Relaxed structures: amorphous As60Se20Te20

A learned potential made each cell by melting and quenching, and set its density. DFT then relaxed only the atoms.

A cell of the glass (48 As, 16 Se and 16 Te atoms), relaxed in r2SCAN-D3:
80
Lattice="13.4174 0 0 0 13.4174 0 0 0 13.4174" pbc="T T T"
Se 8.069 10.368 0.25
Se 1.266 8.779 0.271
As 10.494 2.79 0.58
As 6.406 8.698 0.729
As 8.696 6.178 0.938
As 3.052 7.329 0.918
As 7.136 4.174 1.084
As 11.133 8.789 1.317
As 6.904 11.989 1.614
Te 3.197 11.569 1.821
As 4.416 0.491 1.883
Te 1.551 5.391 1.989
As 3.678 3.886 2.408
As 0.005 8.889 2.358
Te 8.918 0.016 2.486
As 2.408 1.784 2.604
As 7.675 7.764 2.624
Te 7.392 2.472 3.047
As 13.204 11.229 2.999
Te 10.604 10.709 3.088
As 3.707 8.196 3.208
Te 5.619 6.404 3.54
Se 6.571 10.557 3.524
As 4.28 11.241 4.191
As 5.169 0.159 4.296
As 1.767 7 4.282
Se 11.505 0.775 4.469
As 10.939 3.107 4.573
As 3.359 1.733 4.906
Se 13.167 3.883 5.111
Te 1.426 10.279 5.538
As 1.564 0.31 5.737
Se 2.717 5.305 5.707
Te 8.212 9.055 6.226
Te 8.845 11.726 6.642
Se 8.327 1.745 6.717
As 0.413 2.284 6.804
As 4.25 6.824 6.766
As 12.822 8.199 6.822
As 11.837 0.836 6.858
Te 7.948 5.462 6.918
As 10.408 2.889 7.034
Se 4.824 10.167 7.196
As 5.532 4.845 7.639
As 2.937 13.326 7.778
As 2.629 10.842 7.883
Te 11.092 6.509 7.987
As 6.782 12.526 8.091
As 8.731 7.609 8.343
As 12.587 10.212 8.343
As 0.616 6.948 8.635
As 3.063 7.374 8.849
As 7.912 1.131 9.045
Se 3.134 3.32 8.965
As 0.895 0.184 9.185
As 5.746 9.227 9.277
Se 10.5 9.857 9.524
As 9.975 13.319 9.746
As 0.972 2.623 9.846
Se 5.68 5.471 9.967
As 7.344 11.102 9.996
As 0.295 8.893 10.174
As 3.316 5.36 10.272
As 11.167 3.91 10.521
As 11.718 1.522 10.582
Te 4.871 0.671 10.747
Te 8.615 4.138 10.778
Se 4.201 9.976 10.934
As 11.467 8.313 11.125
Te 1.258 12.271 11.352
As 5.687 11.779 11.715
Se 9.262 13.105 12.055
Te 1.529 2.535 12.451
As 3 0.403 12.553
Se 7.467 7.149 12.568
Se 11.766 4.399 12.778
Se 11.614 10.083 12.792
As 11.315 0.706 12.879
As 8.245 2.635 12.909
Te 4.629 3.913 13.411

A cell of the glass (48 As, 16 Se and 16 Te atoms), relaxed in r2SCAN-D3:
80
Lattice="13.4174 0 0 0 13.4174 0 0 0 13.4174" pbc="T T T"
Te 11.191 7.913 0.019
As 2.86 1.571 0.237
As 3.12 11.427 0.457
As 8.696 2.63 0.628
As 1.64 3.643 0.904
Se 6.379 9.585 0.89
As 0.82 0.424 1.106
Te 6.343 3.639 1.064
As 3.308 7.179 1.111
Se 0.949 6.942 1.581
As 10.898 13.356 1.733
Se 13.111 2.416 1.855
As 4.821 10.973 2.166
As 4.261 1.541 2.329
As 8.886 5.84 2.351
As 3.127 3.647 3.06
As 10.849 11.278 3.078
Se 7.207 12.955 3.132
Se 3.231 9.473 3.207
Te 10.529 7.704 3.274
Te 0.022 10.778 3.296
As 9.234 0.771 3.484
Te 6.092 6.972 3.498
Te 2.598 13.364 3.703
Se 9.616 4.174 3.857
As 1.363 6.97 3.974
As 7.566 10.755 4.086
As 7.439 3.227 4.396
Se 0.079 5.043 4.719
As 1.925 2.318 4.766
As 13.112 8.722 4.885
As 4.532 8.516 5.024
As 10.612 12.783 5.026
As 8.699 8.199 5.196
As 6.282 5.246 5.465
Se 5.758 10.446 5.703
Te 4.204 2.42 6.093
As 8.704 11.72 6.089
Se 8.038 2.124 6.341
Se 1.297 9.366 6.643
Te 8.386 6.172 6.747
As 12.944 6.155 6.819
As 9.819 9.629 6.931
As 1.873 7.045 7.04
Se 11.231 2.943 7.256
As 3.334 1.122 8.165
As 12.997 4.201 8.408
As 3.658 4.709 8.408
As 7.846 9.397 8.462
As 10.66 7.153 8.834
As 9.91 13.151 8.814
As 9.535 3.478 8.884
Se 5.965 5.098 8.874
Se 11.938 11.848 8.982
Te 5.727 0.689 9.124
Te 2.452 6.772 9.6
As 12.677 8.428 9.621
As 2.957 2.916 9.911
As 11.243 5.049 10.005
Te 8.201 11.572 9.997
Se 3.191 11.686 10.274
Te 8.733 7.842 10.412
As 10.212 1.652 10.552
As 11.471 10.296 10.801
As 6.615 4.025 10.878
As 1.645 9.847 10.959
As 5.001 2.177 11.159
As 0.259 3.493 11.691
Te 0.132 0.878 11.786
Te 13.275 7.079 11.811
As 4.758 11.926 12.044
As 8.322 1.135 12.087
As 5.465 9.519 12.099
Se 13.345 10.874 12.293
As 11.748 2.665 12.74
Se 3.56 5.454 12.737
As 5.999 5.591 12.685
As 3.142 9.169 12.875
Te 9.512 12.404 13.142
Te 9.889 5.122 13.345

A cell of the glass (48 As, 16 Se and 16 Te atoms), relaxed in r2SCAN-D3:
80
Lattice="13.4174 0 0 0 13.4174 0 0 0 13.4174" pbc="T T T"
Te 6.982 1.159 0.162
Se 11.364 4.737 0.207
As 12.04 10.791 0.856
Se 4.77 8.437 1.112
Se 13.1 8.664 1.123
Se 1.067 2.945 1.31
Te 10.138 2.842 1.362
Se 8.25 11.179 1.394
As 13.343 5.089 1.524
As 5.848 4.521 1.695
As 3.312 10.264 1.718
As 4.938 12.092 1.749
As 3.488 5.33 2.142
Se 9.928 7.219 2.364
Te 3.34 0.77 3.118
As 4.33 7.385 3.249
As 7.852 8.028 3.172
Te 12.363 0.337 3.312
As 6.727 11.181 3.283
As 6.396 6.062 3.593
Te 1.044 12.153 3.558
As 1.414 2.577 3.695
As 10.116 5.281 3.756
As 6.876 0.2 3.867
As 12.558 4.733 3.878
As 3.456 4.007 4.22
As 9.395 0.016 4.309
Te 0.34 6.914 4.698
Te 10.527 9.764 4.748
As 7.72 3.228 5.056
As 3.595 11.013 5.384
As 8.554 8.259 5.548
As 9.861 2.09 5.6
As 3.6 0.046 5.896
Te 2.267 5.504 6.044
As 9.919 6.27 6.035
As 6.056 0.047 6.207
Te 9.713 11.833 6.354
Se 5.998 2.433 6.567
Se 5.574 10.362 6.638
As 4.83 8.06 6.698
As 7.927 4.948 6.794
Te 1.551 10.1 6.846
As 0.852 2.386 6.975
Se 12.972 0.368 7.185
As 12.389 3.804 7.696
As 9.203 1.438 7.877
As 2.903 8.406 8.249
As 9.174 3.785 8.657
Te 6.086 6.942 8.696
Se 11.005 9.672 8.78
As 11.349 0.604 8.948
Te 13.144 5.946 8.895
Te 3.083 0.021 9.006
As 2.314 2.524 8.975
Se 3.917 9.976 9.801
As 11.91 2.8 9.881
As 9.254 8.381 9.888
Se 7.648 10.187 9.858
As 5.244 2.998 10.071
As 12.36 10.712 10.485
As 7.718 3.081 10.61
Se 3.047 5.604 10.613
As 5.812 8.756 10.607
As 4.989 0.564 10.786
Se 0.209 8.656 10.777
As 0.734 2.552 10.879
As 0.75 5.032 11.198
As 8.648 0.778 11.65
Se 7.972 5.089 11.878
As 4.197 4.042 12.061
Se 10.054 8.315 12.14
As 10.591 10.637 12.233
Te 3.378 0.601 12.835
As 1.346 8.398 12.848
As 2.499 10.575 12.815
As 5.871 5.707 12.897
Te 10.889 0.881 13.02
Te 0.561 12.273 13.101
As 6.561 11.975 13.283

A cell of the glass (48 As, 16 Se and 16 Te atoms), relaxed in r2SCAN-D3:
80
Lattice="13.4174 0 0 0 13.4174 0 0 0 13.4174" pbc="T T T"
As 9.109 13.108 0.049
Se 5.672 1.188 0.073
As 1.832 8.881 0.273
As 4.676 3.311 0.447
As 10.037 7.467 0.463
As 3.012 11.036 0.731
As 8.995 1.904 1.28
Se 13.135 9.097 1.435
Te 10.817 11.815 1.576
Se 8.039 9.575 1.772
As 1.101 11.929 1.99
As 2.153 0.761 2.107
As 6.889 0.933 2.21
As 9.052 6.119 2.269
Te 2.982 7.804 2.411
Se 12.419 2.559 2.529
As 6.961 7.552 2.533
As 4.148 10.148 2.859
As 10.509 1.199 3.107
Te 2.33 4.394 3.483
As 10.673 7.502 3.464
Te 5.987 2.966 3.629
As 0.285 6.036 3.619
Se 3.725 13.267 3.742
As 0.382 1.042 3.797
As 9.179 9.547 3.944
As 2.483 11.252 4.202
Se 7.344 8.212 4.805
As 9.645 2.345 5.117
As 1.482 7.472 5.25
Te 8.128 0.232 5.325
Te 1.615 2.653 5.478
As 12.525 4.771 5.463
As 13.102 9.194 5.533
Se 10.569 6.331 5.577
As 5.865 1.438 5.832
Se 4.877 5.358 6.291
As 11.422 12.632 6.278
As 7.233 4.848 6.363
Se 11.452 1.6 6.558
As 0.445 12.768 6.769
As 1.21 10.415 7.064
Se 9.928 9.585 7.165
Te 0.718 5.823 7.275
As 11.991 8.145 7.502
As 6.49 2.978 7.789
Te 7.968 6.581 8.155
Te 4.043 8.129 8.302
Se 4.003 11.651 8.27
As 10.491 11.554 8.392
As 8.055 12.174 8.423
Se 8.645 2.316 8.636
As 4.214 5.53 8.637
Te 4.545 0.584 9.06
As 1.984 1.641 9.243
Se 0.526 13.173 9.161
Te 13.358 9.66 9.29
As 7.151 10.166 9.603
As 6.257 6.059 10.02
Se 12.992 3.65 10.079
As 8.067 0.514 10.177
As 3.498 11.18 10.599
As 0.832 5.636 10.691
As 3.077 8.678 10.667
Te 9.612 5.171 10.98
Te 9.229 9.597 11.106
As 7.169 4.02 11.216
Te 10.484 0.372 11.311
Se 12.447 7.02 11.509
As 5.849 11.12 11.516
As 2.174 1.405 11.703
As 3.459 3.539 11.718
As 8.291 7.401 12.079
As 0.045 2.642 12.275
Te 5.198 8.733 12.38
Te 0.484 12.069 12.545
As 1.512 4.608 12.864
As 11.332 5.524 13.042
As 11.994 10.364 13.121
Se 6.413 4.929 13.333

A cell of the glass (48 As, 16 Se and 16 Te atoms), relaxed in r2SCAN-D3:
80
Lattice="13.4174 0 0 0 13.4174 0 0 0 13.4174" pbc="T T T"
As 0.157 7.389 0.041
Te 8.28 1.221 0.225
As 6.948 8.478 0.328
Se 5.613 6.49 0.724
As 0.656 9.785 0.715
Se 3.475 11.912 0.728
As 12.702 2.937 1.235
Te 11.09 12.086 1.224
Te 10.531 4.378 1.418
As 2.06 6.667 1.47
As 4.155 9.74 1.492
As 6.972 5.297 2.292
As 2.043 8.921 2.551
As 5.87 1.995 2.706
Te 10.148 9.925 2.786
As 12.372 13.331 3.105
As 4.879 4.198 3.186
Se 0.968 5.379 3.197
Te 5.639 10.623 3.456
As 4.084 0.499 3.691
As 12.493 6.782 3.696
Se 7.584 7.092 3.766
As 13.338 11.135 3.829
As 10.721 5.041 3.917
Te 8.381 12.967 3.929
As 5.437 8.126 4.232
Se 2.46 2.12 4.454
Se 11.872 3.076 4.703
As 7.217 1.721 4.794
As 11.201 10.699 5.046
As 10.749 13.18 5.037
Te 1.866 11.633 5.536
As 5.35 4.415 5.586
As 5.3 0.542 5.883
Te 3.317 6.016 6.114
Se 12.566 6.93 6.153
As 10.183 7.381 6.171
Te 8.071 10.053 6.273
As 3.879 2.57 6.38
As 6.209 8.23 6.564
Te 13.291 0.969 6.97
As 11.735 3.105 7.15
Te 9.028 5.319 7.514
Se 4.792 9.873 7.563
As 1.626 8.43 7.751
Te 9.372 2.149 7.962
Se 9.626 8.884 7.994
As 1.479 10.916 8.056
Te 9.628 12.755 8.13
Se 12.548 10.852 8.318
As 4.551 6.3 8.417
As 12.094 13.13 8.969
As 3.632 8.467 9.145
Te 0.094 7.236 9.546
As 2.889 4.909 9.572
As 10.087 6.311 9.708
As 4.573 3.107 9.781
Se 5.348 12.098 10.342
As 6.803 0.59 10.428
As 7 10.357 10.429
Te 2.741 1.393 10.536
As 7.873 6.432 10.801
As 12.657 3.033 11.024
Se 7.855 4.096 11.412
Se 11.088 4.837 11.43
As 1.699 7.714 11.53
Se 0.72 12.212 11.518
As 8.973 13.274 11.457
Se 3.275 5.858 11.74
Se 5.618 8.82 11.73
As 5.56 3.713 11.993
Te 10.132 9.451 11.984
As 2.361 10.641 12.412
As 8.156 11.159 12.45
As 5.882 1.32 12.623
As 11.845 1.428 12.83
As 0.655 3.995 12.831
As 8.942 7.276 12.89
As 2.265 2.104 13.011
As 0.524 0.249 13.408

A cell of the glass (48 As, 16 Se and 16 Te atoms), relaxed in r2SCAN-D3:
80
Lattice="13.4174 0 0 0 13.4174 0 0 0 13.4174" pbc="T T T"
Te 11.497 2.723 0.195
As 7.455 7.96 0.265
Te 9.526 11.117 0.256
As 5.61 2.391 0.441
Se 5.249 8.87 0.71
As 3.969 0.558 1.051
Se 7.424 0.92 1.091
Se 8.25 4.441 1.24
As 5.934 12.61 1.86
Te 13.076 1.308 1.992
Se 1.188 8.723 1.962
Te 3.616 5.344 2.196
Se 13.384 5.634 2.153
As 2.646 10.587 2.387
As 11.137 13.035 2.377
As 1.484 3.812 2.503
As 5.255 3.35 2.763
As 8.176 6.007 3.083
As 11.501 4.622 3.215
Se 10.434 6.81 3.204
As 3.651 1.541 3.312
As 12.485 11.113 3.319
Se 1.254 12.03 3.715
Se 9.225 10.043 3.859
As 5.714 0.277 4.092
As 8.35 12.305 4.397
As 10.358 0.255 4.652
As 8.357 4.213 4.819
As 1.186 3.475 5
Se 4.658 11.783 5.142
As 12.58 4.759 5.502
As 6.075 4.898 5.5
As 2.806 5.213 5.629
As 11.628 11.725 5.596
Te 6.51 8.178 5.688
Te 12.815 8.35 5.942
Te 2.062 7.716 6.092
As 8.76 9.417 6.158
As 9.209 5.806 6.513
Se 13.292 13.097 6.67
Te 5.293 2.72 6.773
As 7.81 11.63 6.793
Te 11.586 2.795 6.9
As 3.5 12.881 6.955
As 1.528 11.41 7.165
As 6.944 6.275 7.439
As 3.364 4.435 7.928
As 10.053 4.36 8.327
As 12.19 9.324 8.342
Te 9.848 12.137 8.358
Se 4.643 9.449 8.57
As 8.599 2.398 8.912
As 1.79 2.848 8.898
Se 10.319 7.911 8.943
Se 0.944 5.146 9.06
As 4.44 11.871 9.053
As 6.312 3.282 9.246
Te 1.871 12.083 9.715
As 0.222 8.043 9.922
Te 5.513 1.192 10.463
As 11.651 6.592 10.537
As 8.292 12.108 10.477
As 3.555 8.96 10.671
Te 4.208 6.44 10.811
Te 8.408 5.718 11.054
As 2.873 3.154 11.155
As 1.813 5.52 11.338
As 7.232 8.616 11.313
As 9.277 9.987 11.284
Se 12.032 13.023 11.251
As 12.643 1.966 11.364
Te 9.001 2.976 11.444
As 12.921 9.444 11.89
As 5.331 10.097 12.064
As 9.78 13.258 12.166
Se 1.434 1.651 12.331
Se 11.516 7.651 12.714
As 1.662 8.877 12.99
As 6.771 5.636 13.124
Te 2.366 11.436 13.27
